Relaxed structures: Im-3m Na(100) on Fm-3m LaTe(100)

5 cells of Na(100) on 4 of LaTe(100), with [012] along [011]; the film is strained by −2.2% and −2.2% in the plane and +3.6% along its normal. The learned potential PET-MAD placed the film on the substrate, for up to three pairs of terminations. DFT then relaxed up to 6 Å on each side of the interface, with the rest of the substrate held and the rest of the film rigid, and the same atoms of each slab alone.

The interface (La16Na30Te16), relaxed in r2SCAN+rVV10:
62
Lattice="9.1449 0 0 0 9.1449 0 0 0 38.4" pbc="T T F"
Te 0.015 4.565 7.416
Te 4.588 4.565 7.416
Te 0.015 9.137 7.416
Te 4.588 9.137 7.416
La 2.302 2.28 7.828
La 6.874 2.28 7.828
La 2.302 6.853 7.828
La 6.874 6.853 7.828
La 0.008 4.566 10.748
La 4.58 4.566 10.748
La 0.008 9.139 10.748
La 4.58 9.139 10.748
Te 2.295 2.281 10.903
Te 6.867 2.281 10.903
Te 2.295 6.853 10.903
Te 6.867 6.853 10.903
Te 0.008 4.569 13.963
Te 4.582 4.572 13.965
Te 0 9.139 13.962
Te 4.589 9.13 13.963
La 2.304 2.269 14.065
La 6.86 2.283 14.157
La 2.293 6.861 14.158
La 6.869 6.851 14.224
La 4.597 0.008 17.061
La 4.574 4.587 17.065
La 9.129 4.555 17.061
La 0.027 9.12 17.059
Te 2.293 2.287 17.289
Te 6.869 2.276 17.484
Te 2.295 6.85 17.486
Te 6.868 6.859 17.591
Na 7.342 0.386 20.237
Na 2.363 2.18 20.268
Na 6.364 3.985 20.268
Na 0.533 6.303 20.27
Na 4.113 7.3 20.252
Na 8.885 3.17 22.419
Na 3.301 4.79 22.44
Na 4.909 1.212 22.479
Na 6.89 6.766 22.54
Na 1.324 8.775 22.465
Na 7.757 0.424 24.542
Na 6.026 3.973 24.535
Na 0.542 5.895 24.528
Na 4.088 7.635 24.538
Na 2.316 2.208 24.677
Na 5.061 1.283 26.618
Na 8.719 3.112 26.618
Na 3.232 4.941 26.618
Na 6.89 6.77 26.618
Na 1.403 8.599 26.618
Na 7.804 0.368 28.758
Na 2.317 2.197 28.758
Na 5.975 4.026 28.758
Na 0.488 5.855 28.758
Na 4.146 7.684 28.758
Na 5.064 1.281 30.998
Na 8.722 3.11 30.998
Na 3.235 4.939 30.998
Na 6.893 6.768 30.998
Na 1.406 8.597 30.998

The strained slab of Im-3m Na(100) alone (Na30), relaxed in r2SCAN+rVV10:
30
Lattice="9.1449 0 0 0 9.1449 0 0 0 24" pbc="T T F"
Na 7.804 0.367 6.549
Na 2.317 2.196 6.549
Na 5.976 4.025 6.549
Na 0.489 5.854 6.549
Na 4.146 7.683 6.549
Na 5.059 1.284 8.786
Na 8.716 3.113 8.786
Na 3.229 4.942 8.786
Na 6.887 6.771 8.786
Na 1.401 8.6 8.786
Na 7.801 0.368 10.932
Na 2.314 2.197 10.932
Na 5.972 4.027 10.932
Na 0.485 5.856 10.932
Na 4.143 7.685 10.932
Na 5.059 1.286 13.071
Na 8.717 3.115 13.071
Na 3.23 4.944 13.071
Na 6.888 6.772 13.071
Na 1.401 8.601 13.071
Na 7.802 0.37 15.211
Na 2.315 2.199 15.211
Na 5.973 4.028 15.211
Na 0.486 5.857 15.211
Na 4.144 7.686 15.211
Na 5.062 1.284 17.451
Na 8.72 3.113 17.451
Na 3.233 4.942 17.451
Na 6.891 6.771 17.451
Na 1.404 8.6 17.451
